Relaxed surfaces of Zn4TeSe3 (I-42m)

Miller indices refer to the conventional cell with roughly a = 5.8 Å, c = 11.5 Å. A slab's termination, or an adsorbate's site, needn't be the most stable one. Unless it was free, the lattice is the bulk crystal's, which may come from another functional.

A (102) slab (18 Se, 6 Te and 24 Zn atoms), relaxed in r2SCAN+rVV10:
48
Lattice="5.7537 0 0 0 16.2615 0 0 0 24.5941" pbc="T T F"
Te 2.91 2.017 6.887
Se 2.916 6.072 7.078
Se 2.921 10.226 7.06
Se 2.872 14.163 7.104
Zn 1.911 8.154 7.649
Zn 1.686 4.126 7.698
Zn 1.747 12.168 7.785
Zn 1.746 16.164 7.753
Zn 4.241 1.996 9.139
Zn 4.276 14.22 9.086
Zn 4.176 5.998 9.155
Zn 4.137 10.254 9.157
Se 5.653 4.027 9.284
Te 5.666 8.136 9.25
Se 5.655 12.188 9.313
Se 5.659 16.249 9.291
Se 2.801 2.005 11.195
Zn 1.431 4.05 11.232
Se 2.806 6.084 11.223
Zn 1.263 0.075 11.35
Se 2.803 10.145 11.26
Te 2.802 14.226 11.264
Zn 1.415 8.104 11.39
Zn 1.299 12.099 11.361
Zn 4.14 1.924 13.245
Zn 4.175 6.162 13.233
Zn 4.291 10.156 13.204
Te 5.679 4.034 13.33
Se 5.68 8.115 13.334
Se 5.683 12.176 13.371
Zn 4.308 14.21 13.362
Se 5.678 16.255 13.399
Se 2.783 2.011 15.303
Se 2.778 6.072 15.281
Te 2.79 10.124 15.344
Se 2.776 14.233 15.31
Zn 1.26 8.007 15.437
Zn 1.299 12.262 15.439
Zn 1.364 0.002 15.455
Zn 1.399 4.04 15.509
Zn 4.623 2.096 16.841
Zn 4.624 6.093 16.81
Zn 4.788 10.107 16.945
Zn 4.563 14.134 16.896
Se 5.749 4.098 17.49
Se 0.044 8.034 17.534
Se 0.04 12.188 17.516
Te 0.034 16.243 17.707

A (110) slab (9 Se, 3 Te and 12 Zn atoms), relaxed in r2SCAN+rVV10 with the first 8 atoms held:
24
Lattice="7.0397 0 0 -2.3371 6.6404 0 0 0 24.5267" pbc="T T F"
Te 0 0 11.198
Zn 0.015 2.599 11.198
Se 2.351 3.32 11.198
Zn 2.256 5.763 11.198
Zn 3.567 2.459 13.137
Se 3.52 0 13.233
Se -1.169 3.32 13.233
Zn -1.122 5.78 13.328
Te 2.447 3.252 6.853
Se -2.285 6.604 6.983
Zn 0.248 2.227 7.669
Zn 2.684 5.667 7.669
Zn -1.161 5.808 8.981
Zn 3.491 2.513 9.14
Se 3.481 0.025 9.205
Se 5.835 3.348 9.205
Te 2.328 3.336 15.247
Se 7.024 0.011 15.281
Zn -0.125 2.47 15.322
Zn 2.331 5.938 15.322
Zn -0.829 5.572 16.797
Zn 3.911 2.216 16.903
Se -1.062 3.269 17.425
Se 1.266 6.557 17.425

A (001) slab (9 Se, 3 Te and 12 Zn atoms), relaxed in r2SCAN+rVV10 with the first 14 atoms held:
24
Lattice="5.7537 0 0 0 5.7537 0 0 0 31.4949" pbc="T T F"
Se 0 0 11.386
Te 2.877 2.877 11.386
Zn 1.371 1.371 12.875
Zn 4.383 4.383 12.875
Se 2.877 0 14.258
Se 0 2.877 14.258
Zn 4.248 1.506 15.641
Zn 1.506 4.248 15.641
Te 0 0 17.131
Se 2.877 2.877 17.131
Zn 1.506 1.506 18.62
Zn 4.248 4.248 18.62
Se 2.877 0 20.003
Se 0 2.877 20.003
Zn 1.498 1.498 8.328
Se 5.597 3.018 8.431
Se 3.018 5.597 8.431
Zn 4.374 1.369 9.87
Zn 1.369 4.374 9.87
Zn 4.348 1.402 21.408
Zn 1.402 4.348 21.408
Se 5.554 5.554 22.848
Zn 1.378 1.378 23.093
Te 3.087 3.087 23.065

A (001) slab (9 Se, 3 Te and 12 Zn atoms), relaxed in r2SCAN+rVV10:
24
Lattice="5.7537 0 0 0 5.7537 0 0 0 31.4949" pbc="T T F"
Se 0 2.877 6.848
Zn 4.618 1.926 8.594
Zn 1.136 3.827 8.594
Te 0 0 9.954
Se 2.877 2.877 10.012
Zn 1.519 1.459 11.493
Zn 4.234 4.295 11.493
Se 0 2.877 12.848
Se 2.877 0 12.902
Zn 4.395 1.386 14.257
Zn 1.359 4.368 14.257
Se 0 0 15.747
Te 2.877 2.877 15.747
Zn 1.359 1.386 17.238
Zn 4.395 4.368 17.238
Se 2.877 0 18.593
Se 0 2.877 18.647
Zn 4.234 1.459 20.002
Zn 1.519 4.295 20.002
Te 0 0 21.541
Se 2.877 2.877 21.482
Zn 1.136 1.926 22.901
Zn 4.618 3.827 22.901
Se 0 2.877 24.647

A (110) slab (15 Se, 5 Te and 20 Zn atoms), relaxed in r2SCAN+rVV10 with the first 16 atoms held:
40
Lattice="7.0397 0 0 -2.3371 6.6404 0 0 0 32.6636" pbc="T T F"
Zn 3.567 2.459 13.137
Se 3.52 0 13.233
Se -1.169 3.32 13.233
Zn -1.122 5.78 13.328
Se 0 0 15.267
Zn -0.095 2.443 15.267
Te 2.351 3.32 15.267
Zn 2.367 5.919 15.267
Zn -1.122 5.78 17.206
Se 3.52 0 17.301
Se -1.169 3.32 17.301
Zn 3.567 2.459 17.397
Te 0 0 19.335
Zn 0.015 2.599 19.335
Se 2.351 3.32 19.335
Zn 2.256 5.763 19.335
Te 2.471 3.235 6.831
Se -2.262 6.587 6.968
Zn 0.277 2.208 7.666
Zn 2.712 5.646 7.666
Zn -1.126 5.783 8.954
Zn 3.534 2.483 9.101
Se 3.513 0 9.209
Se -1.171 3.327 9.209
Se 2.378 3.301 11.15
Zn 0.033 2.589 11.233
Zn 2.272 5.75 11.233
Te -2.311 6.622 11.169
Zn 3.576 2.453 21.26
Se -1.156 3.313 21.382
Se 1.194 6.631 21.382
Zn -1.125 5.782 21.461
Se 7.035 0.003 23.426
Te 2.345 3.324 23.384
Zn -0.107 2.461 23.471
Zn 2.345 5.924 23.471
Zn -0.814 5.562 24.937
Zn 3.925 2.205 25.043
Se -1.05 3.261 25.569
Se 1.278 6.548 25.569

A (102) slab (27 Se, 9 Te and 36 Zn atoms), relaxed in r2SCAN+rVV10 with the first 24 atoms held:
72
Lattice="5.7537 0 0 0 16.2615 0 0 0 30.6922" pbc="T T F"
Zn 4.383 10.155 13.228
Zn 4.248 1.929 13.324
Te 0 4.047 13.313
Zn 4.248 6.165 13.303
Se 0 8.112 13.313
Se 0 12.178 13.313
Se 0 16.243 13.313
Zn 4.383 14.2 13.399
Se 2.877 2.011 15.346
Se 2.877 6.077 15.346
Te 2.877 10.142 15.346
Zn 1.371 12.26 15.336
Se 2.877 14.207 15.346
Zn 1.506 16.25 15.261
Zn 1.506 4.034 15.431
Zn 1.371 8.024 15.356
Zn 4.383 6.084 17.293
Zn 4.248 2.093 17.369
Se 0 4.041 17.379
Se 0 8.106 17.379
Se 0 12.171 17.379
Zn 4.248 14.119 17.389
Te 0 16.237 17.379
Zn 4.383 10.129 17.464
Te 3.011 2.023 6.897
Se 3.014 6.068 7.097
Se 3.016 10.22 7.06
Se 2.969 14.158 7.1
Zn 2.003 8.15 7.649
Zn 1.775 4.125 7.701
Zn 1.841 16.162 7.728
Zn 1.839 12.163 7.769
Zn 4.366 14.218 9.089
Zn 4.322 2.002 9.164
Zn 4.263 5.995 9.183
Te 0.002 8.133 9.245
Zn 4.223 10.248 9.164
Se 5.746 4.026 9.291
Se 5.743 12.184 9.29
Se 5.746 16.252 9.252
Se 2.906 2.009 11.234
Zn 1.531 4.048 11.228
Zn 1.364 0.082 11.286
Se 2.902 6.083 11.257
Se 2.894 10.14 11.268
Zn 1.397 12.098 11.322
Te 2.895 14.227 11.27
Zn 1.506 8.099 11.377
Zn 1.506 12.185 19.315
Zn 1.364 3.94 19.406
Te 2.895 6.057 19.422
Zn 1.397 8.186 19.37
Se 2.894 10.144 19.424
Se 2.902 14.201 19.435
Se 2.906 2.014 19.458
Zn 1.531 16.236 19.464
Se 5.746 4.032 21.44
Se 5.743 8.1 21.402
Te 0.002 12.151 21.447
Se 5.746 16.258 21.401
Zn 4.322 2.02 21.529
Zn 4.223 10.036 21.528
Zn 4.263 14.288 21.509
Zn 4.366 6.066 21.603
Zn 1.839 8.12 22.923
Zn 1.841 4.122 22.964
Zn 2.003 12.134 23.043
Zn 1.775 16.159 22.991
Se 2.969 6.126 23.592
Se 3.016 10.064 23.633
Se 3.014 14.216 23.595
Te 3.011 1.999 23.796
